Relaxed structures: F-43m ScPtSb(110) on I-42d ZnSnSb2(101)

3 cells of ScPtSb(110) on 2 of ZnSnSb2(101), with [001] along [010]; the film is strained by +4.8% and −0.8% in the plane and −1.0% along its normal. The learned potential PET-MAD placed the film on the substrate, for up to three pairs of terminations. DFT then relaxed up to 6 Å on each side of the interface, with the rest of the substrate held and the rest of the film rigid, and the same atoms of each slab alone.

The interface (30 Pt, 62 Sb, 30 Sc, 16 Sn and 16 Zn atoms), relaxed in r2SCAN+rVV10:
154
Lattice="6.2872 0 0 0 14.0958 0 0 0 57.6" pbc="T T F"
Sb 1.28 12.25 6.806
Zn 3.085 10.64 7.505
Sb 1.394 2.266 8.178
Zn 2.605 14.025 8.204
Sb 4.846 8.985 8.3
Sn 6.275 11.303 9.136
Sn 2.802 4.18 9.64
Sb 1.31 6.49 9.585
Sb 4.528 13.423 9.879
Sn 6.279 1.442 10.504
Sn 3.132 8.46 10.513
Sb 1.58 10.671 11.4
Sb 4.813 3.67 11.466
Zn 0.104 5.778 11.853
Zn 3.117 12.711 11.963
Sb 1.74 0.748 12.637
Sb 4.884 7.795 12.637
Zn 3.144 2.86 13.34
Zn 0 9.908 13.34
Sb 1.572 4.897 13.893
Sb 4.715 11.945 13.893
Sn 0 0.037 14.747
Sn 3.144 7.085 14.747
Sb 4.547 2.15 15.45
Sb 1.404 9.197 15.45
Sn 0 4.262 16.153
Sn 3.144 11.31 16.153
Sb 4.715 6.45 17.007
Sb 1.572 13.498 17.007
Zn 3.144 1.439 17.56
Zn 0 8.487 17.56
Sb 1.74 3.552 18.264
Sb 4.884 10.6 18.264
Zn 3.144 5.664 18.967
Zn 0 12.712 18.967
Sb 4.715 0.654 19.52
Sb 1.572 7.702 19.52
Sn 0 2.841 20.374
Sn 3.144 9.889 20.374
Sb 4.547 4.954 21.077
Sb 1.404 12.002 21.077
Sn 3.144 0.019 21.78
Sn 0 7.067 21.78
Sb 1.572 2.206 22.634
Sb 4.715 9.254 22.634
Zn 3.144 4.244 23.187
Zn 0 11.291 23.187
Sb 1.731 6.309 23.935
Sb 4.941 13.42 23.861
Zn 3.07 8.478 24.539
Zn 6.206 1.509 24.566
Sb 4.704 3.603 25.127
Sb 1.563 10.5 25.258
Sn 3.271 12.611 25.975
Sn 0.126 5.666 26.231
Sb 1.567 0.65 26.454
Sb 4.856 8.04 26.511
Sn 2.852 3.066 27.256
Sn 0.329 9.907 27.798
Sb 3.391 6.413 28.239
Zn 0.665 4.228 28.388
Sb 4.702 12.04 28.428
Zn 0.153 0.007 28.464
Sb 5.073 2.319 28.825
Sc 4.749 4.782 30.549
Sc 4.7 9.423 30.495
Sb 1.642 9.472 30.584
Sc 4.688 0.042 30.71
Sb 1.646 0.061 30.686
Pt 3.183 7.216 30.727
Pt 3.201 11.751 30.691
Pt 3.177 2.408 30.819
Sb 1.645 4.765 30.779
Pt 6.256 9.466 32.791
Sc 1.552 11.82 32.812
Pt 6.277 0.051 32.904
Sc 1.526 2.406 32.88
Sb 4.762 2.424 32.931
Pt 6.237 4.783 32.903
Sc 1.522 7.127 32.859
Sb 4.729 7.127 32.861
Sb 4.751 11.794 32.858
Sb 1.584 9.474 35.047
Sc 4.687 9.464 35.046
Sb 1.6 0.06 35.092
Sc 4.673 0.061 35.078
Pt 3.128 2.417 35.102
Sb 1.587 4.773 35.085
Sc 4.663 4.78 35.084
Pt 3.125 7.133 35.082
Pt 3.135 11.804 35.069
Pt 6.267 0.071 37.287
Sc 1.536 2.42 37.287
Sb 4.734 2.419 37.285
Pt 6.267 4.769 37.287
Sc 1.536 7.119 37.287
Sb 4.734 7.117 37.285
Pt 6.267 9.468 37.287
Sc 1.536 11.817 37.287
Sb 4.734 11.816 37.285
Sb 1.59 0.07 39.504
Sc 4.679 0.071 39.506
Pt 3.124 2.42 39.506
Sb 1.59 4.768 39.504
Sc 4.679 4.769 39.506
Pt 3.124 7.119 39.506
Sb 1.59 9.467 39.504
Sc 4.679 9.468 39.506
Pt 3.124 11.817 39.506
Pt 6.267 0.071 41.725
Sc 1.536 2.42 41.724
Sb 4.734 2.419 41.723
Pt 6.267 4.769 41.725
Sc 1.536 7.119 41.724
Sb 4.734 7.117 41.723
Pt 6.267 9.468 41.725
Sc 1.536 11.817 41.724
Sb 4.734 11.816 41.723
Sb 1.59 0.07 43.942
Sc 4.679 0.071 43.943
Pt 3.124 2.42 43.944
Sb 1.59 4.768 43.942
Sc 4.679 4.769 43.943
Pt 3.124 7.119 43.944
Sb 1.59 9.467 43.942
Sc 4.679 9.468 43.943
Pt 3.124 11.817 43.944
Pt 6.267 0.071 46.162
Sc 1.536 2.42 46.162
Sb 4.734 2.419 46.16
Pt 6.267 4.769 46.162
Sc 1.536 7.119 46.162
Sb 4.734 7.117 46.16
Pt 6.267 9.468 46.162
Sc 1.536 11.817 46.162
Sb 4.734 11.816 46.16
Sb 1.595 0.073 48.372
Sc 4.657 0.073 48.395
Pt 3.098 2.422 48.367
Sb 1.595 4.771 48.372
Sc 4.657 4.772 48.395
Pt 3.098 7.121 48.367
Sb 1.595 9.47 48.372
Sc 4.657 9.47 48.395
Pt 3.098 11.819 48.367
Pt 6.172 0.075 50.414
Pt 6.172 4.774 50.414
Pt 6.172 9.472 50.414
Sc 1.43 2.427 50.462
Sc 1.43 7.126 50.462
Sc 1.43 11.824 50.462
Sb 4.628 2.424 50.766
Sb 4.628 7.123 50.766
Sb 4.628 11.821 50.766

The strained slab of F-43m ScPtSb(110) alone (30 Pt, 30 Sb and 30 Sc atoms), relaxed in r2SCAN+rVV10:
90
Lattice="6.2872 0 0 0 14.0958 0 0 0 33.6" pbc="T T F"
Sb 1.491 0.081 6.663
Sb 1.491 4.779 6.664
Sb 1.491 9.478 6.663
Sc 4.601 0.08 6.963
Pt 3.108 2.43 7.029
Sc 4.601 4.779 6.963
Pt 3.108 7.129 7.029
Sc 4.601 9.478 6.963
Pt 3.108 11.827 7.029
Sc 1.556 2.429 9.022
Sc 1.556 7.128 9.022
Sc 1.556 11.826 9.022
Pt 6.254 0.08 9.075
Sb 4.788 2.429 9.054
Pt 6.254 4.779 9.075
Sb 4.788 7.128 9.054
Pt 6.254 9.477 9.075
Sb 4.788 11.826 9.054
Sb 1.623 0.079 11.251
Sc 4.7 0.079 11.267
Pt 3.167 2.429 11.26
Sb 1.623 4.778 11.251
Sc 4.7 4.778 11.267
Pt 3.167 7.127 11.26
Sb 1.623 9.476 11.251
Sc 4.7 9.476 11.267
Pt 3.167 11.826 11.26
Pt 0.023 0.079 13.468
Sc 1.578 2.429 13.467
Sb 4.776 2.427 13.466
Pt 0.023 4.778 13.468
Sc 1.578 7.127 13.467
Sb 4.776 7.126 13.466
Pt 0.023 9.476 13.468
Sc 1.578 11.826 13.467
Sb 4.776 11.824 13.466
Sb 1.633 0.078 15.685
Sc 4.721 0.079 15.686
Pt 3.166 2.429 15.687
Sb 1.633 4.777 15.685
Sc 4.721 4.778 15.686
Pt 3.166 7.127 15.687
Sb 1.633 9.475 15.685
Sc 4.721 9.476 15.686
Pt 3.166 11.826 15.687
Pt 0.023 0.079 17.905
Sc 1.578 2.429 17.905
Sb 4.776 2.427 17.903
Pt 0.023 4.778 17.905
Sc 1.578 7.127 17.905
Sb 4.776 7.126 17.903
Pt 0.023 9.476 17.905
Sc 1.578 11.826 17.905
Sb 4.776 11.824 17.903
Sb 1.633 0.078 20.122
Sc 4.721 0.079 20.124
Pt 3.166 2.429 20.124
Sb 1.633 4.777 20.122
Sc 4.721 4.778 20.124
Pt 3.166 7.127 20.124
Sb 1.633 9.475 20.122
Sc 4.721 9.476 20.124
Pt 3.166 11.826 20.124
Pt 0.023 0.079 22.343
Sc 1.578 2.429 22.342
Sb 4.776 2.427 22.341
Pt 0.023 4.778 22.343
Sc 1.578 7.127 22.342
Sb 4.776 7.126 22.341
Pt 0.023 9.476 22.343
Sc 1.578 11.826 22.342
Sb 4.776 11.824 22.341
Pt 3.141 2.43 24.548
Pt 3.141 7.129 24.548
Pt 3.141 11.828 24.548
Sb 1.637 0.081 24.552
Sc 4.699 0.081 24.576
Sb 1.637 4.78 24.552
Sc 4.699 4.78 24.576
Sb 1.637 9.478 24.552
Sc 4.699 9.479 24.576
Pt 6.215 0.084 26.594
Sc 1.472 2.435 26.643
Pt 6.215 4.782 26.594
Sc 1.472 7.134 26.643
Pt 6.215 9.481 26.594
Sc 1.472 11.833 26.643
Sb 4.671 2.432 26.946
Sb 4.671 7.131 26.946
Sb 4.671 11.83 26.946

The interface (30 Pt, 62 Sb, 30 Sc, 16 Sn and 16 Zn atoms), relaxed in r2SCAN+rVV10:
154
Lattice="6.2872 0 0 0 14.0958 0 0 0 57.6" pbc="T T F"
Sb 2.223 11.425 6.904
Sb 1.615 2.175 7.783
Sb 4.32 9.411 7.916
Zn 2.807 13.868 7.91
Zn 5.15 6.593 8.197
Sn 3.348 4.479 8.649
Sn 0.136 11.216 8.835
Sb 1.272 6.342 9.499
Sb 4.813 13.465 9.535
Sn 0.147 1.604 10.147
Sn 3.009 8.496 10.278
Sb 4.675 3.656 11.055
Sb 1.589 10.729 11.189
Zn 3.227 12.785 11.577
Zn 6.246 5.642 11.662
Sb 1.74 0.748 12.332
Sb 4.884 7.795 12.332
Zn 3.144 2.86 13.036
Zn 0 9.908 13.036
Sb 1.572 4.897 13.589
Sb 4.715 11.945 13.589
Sn 0 0.037 14.443
Sn 3.144 7.085 14.443
Sb 4.547 2.15 15.146
Sb 1.404 9.197 15.146
Sn 0 4.262 15.849
Sn 3.144 11.31 15.849
Sb 4.715 6.45 16.703
Sb 1.572 13.498 16.703
Zn 3.144 1.439 17.256
Zn 0 8.487 17.256
Sb 1.74 3.552 17.96
Sb 4.884 10.6 17.96
Zn 3.144 5.664 18.663
Zn 0 12.712 18.663
Sb 4.715 0.654 19.216
Sb 1.572 7.702 19.216
Sn 0 2.841 20.07
Sn 3.144 9.889 20.07
Sb 4.547 4.954 20.773
Sb 1.404 12.002 20.773
Sn 3.144 0.019 21.477
Sn 0 7.067 21.477
Sb 1.572 2.206 22.331
Sb 4.715 9.254 22.331
Zn 3.144 4.244 22.883
Zn 0 11.291 22.883
Sb 1.747 6.351 23.598
Sb 4.885 13.372 23.6
Zn 6.283 1.385 24.25
Zn 3.039 8.555 24.238
Sb 4.697 3.429 24.761
Sb 1.53 10.549 24.997
Sn 6.18 5.658 25.632
Sn 3.3 12.589 25.82
Sb 4.718 8.002 26.243
Sb 1.488 0.609 26.275
Sn 3.1 2.804 27.001
Sn 0.355 9.749 27.525
Sb 1.677 5.169 27.827
Zn 3.699 6.881 28.294
Sb 4.767 11.918 28.254
Zn 0.191 14.048 28.376
Sb 5.158 2.298 28.78
Sc 4.863 9.21 30.437
Sb 1.804 9.217 30.503
Sc 4.846 4.582 30.587
Pt 3.346 11.544 30.567
Sb 1.735 13.95 30.56
Sc 4.779 13.958 30.62
Sb 1.851 4.526 30.712
Pt 3.394 6.952 30.708
Pt 3.28 2.203 30.797
Pt 0.129 9.253 32.735
Sc 1.701 11.599 32.708
Sb 4.886 11.57 32.748
Sc 1.647 2.143 32.835
Pt 0.116 4.556 32.82
Sc 1.684 6.918 32.788
Sb 4.919 6.914 32.827
Pt 0.117 13.906 32.809
Sb 4.893 2.19 32.864
Pt 3.274 2.184 35.039
Sb 1.754 4.544 35.005
Sc 4.827 4.544 35.008
Pt 3.281 6.907 35.016
Sc 4.84 9.25 34.973
Sb 1.743 9.251 34.976
Pt 3.286 11.578 34.983
Sb 1.74 13.915 35.005
Sc 4.821 13.924 35.001
Sc 1.689 2.19 37.211
Sb 4.888 2.189 37.21
Pt 0.134 4.54 37.212
Sc 1.689 6.889 37.211
Sb 4.888 6.888 37.21
Pt 0.134 9.238 37.212
Sc 1.689 11.587 37.211
Sb 4.888 11.586 37.21
Pt 0.134 13.937 37.212
Pt 3.278 2.19 39.43
Sb 1.744 4.538 39.428
Sc 4.833 4.54 39.43
Pt 3.278 6.889 39.43
Sb 1.744 9.237 39.428
Sc 4.833 9.238 39.43
Pt 3.278 11.588 39.43
Sb 1.744 13.935 39.428
Sc 4.833 13.937 39.43
Sc 1.689 2.19 41.649
Sb 4.888 2.189 41.647
Pt 0.134 4.54 41.649
Sc 1.689 6.889 41.649
Sb 4.888 6.888 41.647
Pt 0.134 9.238 41.649
Sc 1.689 11.587 41.649
Sb 4.888 11.586 41.647
Pt 0.134 13.937 41.649
Pt 3.278 2.19 43.868
Sb 1.744 4.538 43.866
Sc 4.833 4.54 43.867
Pt 3.278 6.889 43.868
Sb 1.744 9.237 43.866
Sc 4.833 9.238 43.867
Pt 3.278 11.588 43.868
Sb 1.744 13.935 43.866
Sc 4.833 13.937 43.867
Sc 1.689 2.19 46.086
Sb 4.888 2.189 46.084
Pt 0.134 4.54 46.087
Sc 1.689 6.889 46.086
Sb 4.888 6.888 46.084
Pt 0.134 9.238 46.087
Sc 1.689 11.587 46.086
Sb 4.888 11.586 46.084
Pt 0.134 13.937 46.087
Pt 3.252 2.192 48.292
Sb 1.749 4.541 48.296
Sc 4.811 4.542 48.319
Pt 3.252 6.891 48.292
Sb 1.749 9.24 48.296
Sc 4.811 9.24 48.319
Pt 3.252 11.589 48.292
Sb 1.749 13.938 48.296
Sc 4.811 13.939 48.319
Pt 0.039 4.544 50.338
Pt 0.039 9.242 50.338
Pt 0.039 13.941 50.338
Sc 1.584 2.197 50.387
Sc 1.584 6.896 50.387
Sc 1.584 11.594 50.387
Sb 4.782 2.194 50.69
Sb 4.782 6.893 50.69
Sb 4.782 11.591 50.69
